Relaxed structures: amorphous Si17As11Sb10Te45.9S16.1

A learned potential made each cell by melting and quenching, and set its density. DFT then relaxed only the atoms.

A cell of the glass (As8S13Sb8Si13Te36), relaxed in r2SCAN-D3:
78
Lattice="13.8005 0 0 0 13.8005 0 0 0 13.8005" pbc="T T T"
As 6.507 13.048 0.64
Te 3.532 2.145 0.856
Sb 3.733 7.962 1.005
As 4.486 11.695 1.125
Te 5.389 5.781 1.392
Te 11.485 8.132 1.553
S 11.564 12.018 1.826
Si 5.654 1.117 1.868
Te 7.534 2.891 1.914
Te 10.907 4.355 1.934
As 10.786 1.696 2.058
Te 1.423 5.101 2.362
Sb 9.001 9.318 2.775
Si 12.086 10.186 2.868
Si 13.058 4.153 3.247
Te 13.105 1.63 3.348
Te 0.741 10.331 3.439
Te 5.505 11.47 3.502
Te 2.632 0.8 3.823
As 5.23 0.247 4.095
Te 8.054 7.321 4.238
Te 4.302 7.529 4.486
S 10.754 10.086 4.511
Sb 1.477 6.823 4.659
Te 9.178 13.452 4.808
As 5.343 3.339 4.907
Te 7.921 3.85 5.131
S 12.78 4.92 5.215
Sb 11.209 6.993 5.302
Si 4.526 5.43 5.848
Si 0.52 10.332 5.976
Sb 9.62 1.951 6.35
S 2.613 10.398 6.372
Te 1.781 0.497 6.476
Te 13.325 12.653 6.461
Te 2.179 4.885 6.566
S 6.791 11.381 6.727
Te 13.117 8.4 7.071
Si 8.587 12.51 7.051
Te 4.958 2.164 7.181
S 5.733 5.975 7.536
Te 10.605 5.458 7.646
S 10.152 11.23 7.786
S 8.131 8.386 7.851
S 4.862 9.199 8.509
Si 3.047 10.367 8.495
Te 8.428 0.69 8.564
Si 5.459 4.178 8.651
Si 5.951 11.023 8.679
Si 9.227 6.993 9.046
Si 9.019 9.932 9.02
Te 4.081 12.575 9.219
Te 13.477 12.35 9.52
S 7.362 3.785 9.605
Te 12.497 1.222 9.664
Sb 2.698 6.45 9.73
Te 0.074 5.355 9.788
S 3.797 4.15 9.943
Te 1.275 9.496 9.941
S 7.526 11.02 10.14
Si 7.95 5.682 10.515
Te 10.529 8.623 10.512
S 2.321 1.354 10.835
Te 5.979 6.985 11.321
Si 0.322 1.719 11.475
Te 5.964 0.245 12.066
Te 13.724 4.088 12.231
Te 9.48 5.093 12.403
Te 9.845 13.495 12.445
Te 13.672 11.986 12.482
Sb 3.209 0.064 12.73
As 4.919 4.967 12.72
Te 2.512 6.408 12.665
Te 7.519 3.062 12.827
As 11.336 1.586 13.391
Sb 11.05 11.174 13.39
As 13.638 0.583 13.547
Te 5.61 9.697 13.655

A cell of the glass (As10S13Sb8Si14Te38), relaxed in r2SCAN-D3:
83
Lattice="14.0746 0 0 0 14.0746 0 0 0 14.0746" pbc="T T T"
Te 3.975 9.449 0.03
Te 5.241 1.474 0.201
Te 0 3.839 0.156
As 2.099 2.292 0.454
Te 7.162 6.639 0.487
S 7.641 10.479 0.472
Sb 13.651 11.022 0.487
Te 3.55 5.167 0.736
Si 0.289 13.461 1.073
S 12.595 0.574 1.353
Te 7.376 2.625 1.513
As 3.63 7.579 1.782
Te 11.136 11.101 1.781
Te 11.05 7.766 1.853
Si 1.276 7.85 1.912
Te 11.06 4.915 1.984
Si 7.408 11.334 2.432
Si 1.861 1.589 2.749
S 8.421 13.204 2.659
S 1.661 13.52 2.722
Te 0.8 10.154 2.813
S 5.305 11.599 2.772
Te 7.418 6.221 3.224
Te 0.382 6.063 3.461
Si 9.271 7.862 3.679
Te 4.087 2.057 3.841
S 0.422 2.503 3.967
Si 8.179 9.922 4.175
Sb 2.968 5.72 4.527
Si 8.764 13.024 4.786
Si 5.423 11.411 4.926
Te 12.63 13.048 4.93
Te 10.517 0.704 5.265
S 6.398 9.536 5.35
S 9.575 11.105 5.302
Sb 2.25 3.064 5.754
Te 10.355 7.118 5.834
Te 3.1 11.23 5.883
Te 12.334 9.057 6.018
As 6.262 4.665 6.07
Te 6.605 13.37 6.068
Te 8.686 3.724 6.401
Te 2.663 7.717 6.471
Sb 2.642 14.022 6.525
Sb 14.048 6.959 6.907
Te 13.978 13.736 7.256
Te 4.894 2.955 7.602
Te 6.7 6.58 7.842
Si 8.615 5.101 8.539
Te 13.954 10.739 8.691
As 3.777 4.997 8.937
S 10.378 6.173 9.039
Te 10.75 13.332 9.163
Te 2.889 0.105 9.335
Te 1.309 4.231 9.263
Te 12.169 2.916 9.576
Te 14.049 7.982 9.633
Te 4.076 10.317 9.773
Te 8.023 10.522 9.961
As 10.437 9.498 10.074
S 8.483 3.876 10.279
Si 10.574 4.504 10.428
Sb 3.112 7.683 10.547
As 11.975 11.445 10.465
Te 7.056 0.338 10.624
Sb 1.908 11.817 10.594
Si 8.894 12.719 10.765
As 4.673 4.428 11.186
Te 5.691 6.801 11.562
Te 13.825 0.851 11.695
Sb 2.243 5.157 12.121
S 11.047 5.469 12.317
As 1.968 9.195 12.487
Te 10.422 8.829 12.6
S 9.842 12.73 12.73
Te 5.829 13.3 12.806
As 1.645 0.115 13.374
S 10.529 2.188 13.41
As 7.727 4.243 13.601
Si 12.622 1.833 13.683
Te 0.289 7.561 13.653
Si 10.116 4.263 13.814
Si 9.643 10.891 13.816

A cell of the glass (As8S13Sb8Si14Te36), relaxed in r2SCAN-D3:
79
Lattice="13.8467 0 0 0 13.8467 0 0 0 13.8467" pbc="T T T"
Te 0.557 9.638 0.401
S 6.729 9.781 0.396
Si 7.296 11.865 0.435
As 2.517 2.97 0.516
Te 10.01 2.559 0.626
Te 10.209 8.053 0.607
Te 12.044 6.012 0.889
Sb 11.745 10.456 0.919
S 5.61 13.179 0.889
Te 6.931 5.663 1.113
Te 0.03 2.985 1.182
Te 2.169 13.476 1.165
Te 3.006 6.98 1.325
Te 9.032 12.189 2.202
Si 5.881 9.567 2.358
S 3.883 10.378 2.43
Si 4.194 12.504 2.359
Si 0.641 1.044 2.617
Sb 9.433 4.409 2.78
Si 6.208 7.246 2.863
S 12.674 13.841 2.924
Te 3.715 3.055 2.986
Si 3.279 5.616 3.422
Te 8.464 7.871 3.939
Te 7.39 2.892 4.094
Sb 7.548 10.637 4.142
S 4.951 6.48 4.457
As 1.592 2.057 4.562
S 11.764 7.408 4.557
Te 11.73 10.839 4.557
Te 11.478 3.514 4.697
S 1.38 12.058 4.744
Si 13.202 12.783 4.736
Te 4.822 13.416 4.663
Te 1.343 5.601 4.994
As 1.36 8.254 5.025
Si 2.428 13.794 5.463
Si 11.302 5.751 5.808
S 13.105 0.677 6.041
Sb 8.509 1.686 6.355
Te 8.753 6.001 6.406
Sb 12.883 8.585 6.448
Te 6.176 9.142 6.612
Te 3.024 8.319 7
Te 5.901 2.016 7.437
As 8.78 9.276 7.388
S 2.278 0.08 7.616
Te 12.732 5.956 7.814
Si 0.077 0.081 7.969
Te 9.672 3.752 8.049
As 5.735 11.451 7.96
Te 8.351 11.683 8.451
Te 12.755 11.831 8.468
Sb 2.17 10.51 8.653
S 13.729 1.873 9.188
Te 6.616 6.3 9.305
Te 6.136 0.391 9.67
As 4.67 9.983 9.683
Te 8.176 8.644 9.831
Te 3.502 3.496 10.246
Te 10.033 1.062 10.422
Sb 7.989 3.823 10.383
Te 0.924 8.654 10.371
Si 12.435 1.726 10.934
Te 1.725 12.545 11.268
As 4.456 1.4 11.487
S 12.619 3.792 11.581
Te 5.265 7.043 11.644
Te 9.465 5.778 11.711
Te 11.546 10.827 11.732
Si 0.275 10.512 11.922
Te 4.111 11.324 11.852
Si 4.377 4.782 12.227
S 13.011 0.409 12.429
S 7.928 12.387 12.368
Sb 10.506 13.328 12.731
Si 11.066 4.343 13
Te 5.831 2.972 13.246
As 2.329 5.239 13.352

A cell of the glass (As10S13Sb8Si14Te38), relaxed in r2SCAN-D3:
83
Lattice="14.0746 0 0 0 14.0746 0 0 0 14.0746" pbc="T T T"
Te 11.673 13.18 0.028
As 5.354 9.663 0.239
As 3.19 8.439 0.26
Te 12.554 10.313 0.291
Te 6.174 13.437 0.545
Te 1.896 11.924 0.729
Te 9.279 4.911 0.801
As 7.76 2.777 1.07
S 12.711 2.828 1.189
Si 4.369 11.671 1.241
Te 9.062 9.254 1.263
Te 6.609 8.318 2.145
Sb 13.064 5.62 2.319
Te 2.875 1.041 2.752
Te 10.626 12.974 2.757
As 9.768 1.329 2.971
Te 6.155 3.931 3.04
Si 11.806 2.528 3.135
Sb 1.615 9.369 3.391
S 4.513 11.614 3.424
Te 12.856 8.377 3.585
Te 5.56 1.333 3.661
Te 1.228 4.918 3.777
S 11.459 4.509 3.915
Si 2.974 12.963 4.092
Te 0.707 11.833 4.437
Te 13.546 1.291 4.486
Te 4.204 6.558 4.711
Te 8.316 6.168 5.345
Te 9.246 1.451 5.523
S 9.968 9.831 5.465
As 4.025 2.249 5.748
Te 2.667 8.572 5.859
Sb 13.708 3.719 5.988
Si 3.56 13.921 6.138
Te 12.85 7.41 6.197
Si 8.657 8.428 6.408
S 6.634 9.056 6.541
As 6.056 6.822 6.583
Sb 11.292 14.006 6.797
Si 11.237 9.169 7.088
Te 5.639 12.857 7.055
Te 2.101 3.926 7.456
Te 5.835 2.695 7.617
Te 1.558 13.465 7.575
Sb 10.695 4.223 7.969
S 9.717 8.256 8.284
Te 12.688 10.8 8.335
Te 9.109 12.914 8.278
Te 12.296 1.932 8.552
Si 5.147 0.566 8.793
Te 12.657 5.82 9.282
As 2.898 0.316 9.612
Si 2.343 2.614 9.598
Te 3.974 8.103 9.619
Sb 4.357 10.933 9.775
As 6.589 7.796 9.862
Te 9.011 4.568 10.224
Te 7.069 10.38 10.227
As 11.324 10.395 10.533
S 3.983 3.582 10.651
Te 10.169 12.734 10.806
Te 6.425 14 10.858
S 0.872 2.868 11.126
As 0.957 9.571 11.207
Si 11.072 5.537 11.262
Te 13.938 13.212 11.702
Si 13.203 10.896 11.976
Te 0.523 7.173 12.17
S 3.928 11.461 12.154
Si 2.666 3.108 12.304
S 12.258 4.138 12.391
Sb 3.299 6.555 12.416
Te 6.92 6.919 12.359
Sb 9.071 8.731 12.547
S 11.006 7.136 12.667
Si 5.228 0.971 12.904
S 3.1 1.102 13.001
Te 6.272 3.255 13.042
Si 2.4 10.223 12.969
Te 9.79 1.304 13.318
Si 11.031 3.342 13.94
S 2.538 4.503 13.857

A cell of the glass (As8S13Sb8Si13Te36), relaxed in r2SCAN-D3:
78
Lattice="13.8005 0 0 0 13.8005 0 0 0 13.8005" pbc="T T T"
Sb 5.621 7.371 0.02
Si 11.268 5.68 0.494
S 9.307 6.601 0.633
Te 9.147 13.748 0.677
As 3.641 3.636 0.758
Te 3.634 9.256 0.802
Te 12.828 11.544 0.927
Sb 11.917 0.428 1.016
As 10.801 9.985 1.229
Te 6.846 10.639 1.537
Te 7.389 3.382 1.909
Si 9.151 11.582 1.896
Sb 3.413 0.595 2.001
Te 12.326 4.731 2.553
S 5.35 6.433 2.606
Te 2.306 11.904 2.794
Si 3.889 7.891 2.935
Te 13.772 8.697 2.886
As 3.505 4.17 3.256
Si 5.532 2.886 3.566
As 7.07 9.022 3.604
Te 1.755 6.784 3.748
S 5.219 0.815 3.771
Te 1.686 2.358 3.8
Te 12.228 0.621 3.9
S 9.52 11.885 3.98
Si 8.22 4.119 4.13
S 8.971 6.145 4.185
As 4.807 9.455 4.525
Si 10.777 5.084 4.598
Sb 0.448 12.671 4.769
S 9.925 3.149 4.986
Te 12.934 10.146 5.018
Si 8.004 10.727 4.967
S 6.535 3.653 5.346
As 6.448 12.374 5.819
Sb 0.232 3.988 6.344
Te 5.094 7.642 6.446
Te 12.029 6.136 6.482
Te 2.623 0.279 6.699
Te 8.413 13.749 6.826
Te 9.126 9.546 6.885
Te 12.537 1.759 7.236
S 2.335 10.307 7.211
Sb 4.195 4.107 7.696
Si 9.587 11.792 7.897
Si 4.091 9.33 7.957
Si 3.109 12.103 8.141
Te 4.851 1.301 8.166
Te 5.657 11.451 8.223
S 11.67 12.27 8.153
Te 1.622 4.515 8.767
Te 9.021 4.77 8.985
Te 12.816 8.982 9.424
Te 13.429 1.452 9.924
S 5.115 4.832 9.878
S 9.014 11.664 9.961
Te 3.465 8.542 10.239
Si 11.075 12.218 10.234
Si 7.045 4.032 10.352
Te 7.173 1.531 10.619
Sb 12.331 6.527 10.599
Te 9.421 7.149 10.584
Te 2.815 12.184 10.64
Sb 2.946 1.192 10.71
Te 6.075 8.612 11.116
Te 11.105 0.76 11.196
As 12.286 10.559 11.519
As 5.106 1.692 12.311
S 7.147 4.747 12.414
Te 9.946 9.854 12.506
Si 9.082 5.551 12.597
S 10.735 4.215 12.768
Te 3.484 5.718 12.986
Te 1.256 0.709 13.088
Te 13.048 7.144 13.255
Te 5.392 13.331 13.69
Te 1.17 3.366 13.769

A cell of the glass (As9S13Sb9Si14Te38), relaxed in r2SCAN-D3:
83
Lattice="14.0853 0 0 0 14.0853 0 0 0 14.0853" pbc="T T T"
As 1.577 3.192 0.057
Si 0.542 1.064 0.337
Te 0.63 10.504 0.346
Te 11.247 12.171 1.147
S 2.087 13.808 1.059
Sb 9.385 8.386 1.352
Te 12.625 1.708 1.724
Te 8.649 1.657 1.802
Si 0.182 3.62 1.945
Te 7.028 5.498 1.903
S 7.803 11.951 2.044
S 13.149 5.449 2.133
S 2.151 7.264 2.051
Te 4.295 11.097 2.25
Si 9.354 13.385 2.297
As 9.575 5.887 2.39
Te 5.638 8.61 2.384
Si 0.349 6.85 3.101
S 13.164 8.586 3.157
Te 3.994 4.198 3.394
Si 6.157 12.342 3.395
As 5.615 0.581 3.715
Si 11.531 11.967 3.665
Te 1.552 2.987 3.921
Si 3.027 6.474 3.869
Te 13.931 12.509 4.212
S 10.242 13.598 4.247
Te 3.232 13.8 4.458
Te 10.29 10.082 4.844
Sb 9.118 6.615 4.914
Te 4.783 7.925 4.937
S 1.185 6.402 5.017
Si 12.217 8.5 5.104
Sb 1.198 10.11 5.112
Te 8.808 3.831 5.528
S 11.518 6.591 5.654
Te 6.691 11.586 5.735
Te 12.958 1.971 5.895
Te 6.808 0.289 6.069
S 13.554 9.195 6.603
Te 3.072 1.247 6.814
As 0.628 0.214 7.006
Te 2.699 11.525 7.073
Te 6.621 3.606 7.153
Sb 0.058 3.784 7.748
Te 10.738 12.992 7.86
Te 4.433 6.259 8.25
As 11.471 1.281 8.748
Te 11.794 4.811 8.895
Te 2.17 7.682 8.944
Te 8.343 6.527 9.089
Si 3.112 10.034 9.06
Sb 8.517 2.904 9.299
Te 0.121 1.388 9.394
Te 5.587 10.174 9.425
As 11.333 8.887 9.487
Te 7.138 0.462 9.6
Te 13.814 11.643 9.618
As 9.796 11.694 9.888
Te 3.114 2.069 10.267
Sb 5.981 7.512 10.353
Sb 1.979 4.601 10.63
Sb 12.841 6.889 10.551
Si 9.649 7.883 10.832
Si 1.802 10.822 10.847
Si 9.079 13.683 11.005
As 11.813 10.699 11.104
Te 10.994 1.179 11.327
Sb 5.402 3.37 11.626
S 8.272 9.161 11.801
S 2.928 12.289 11.955
As 10.804 6.337 12.242
Te 8.47 3.388 12.337
Te 1.402 8.829 12.348
Te 13.901 3.9 12.354
Te 3.821 5.534 12.557
S 14.025 13.987 12.731
S 8.347 13.352 12.991
Si 1.462 12.661 13.459
Si 7.689 1.256 13.568
Te 5.195 1.383 13.599
Te 7.527 7.272 13.617
Te 11.655 8.248 13.786
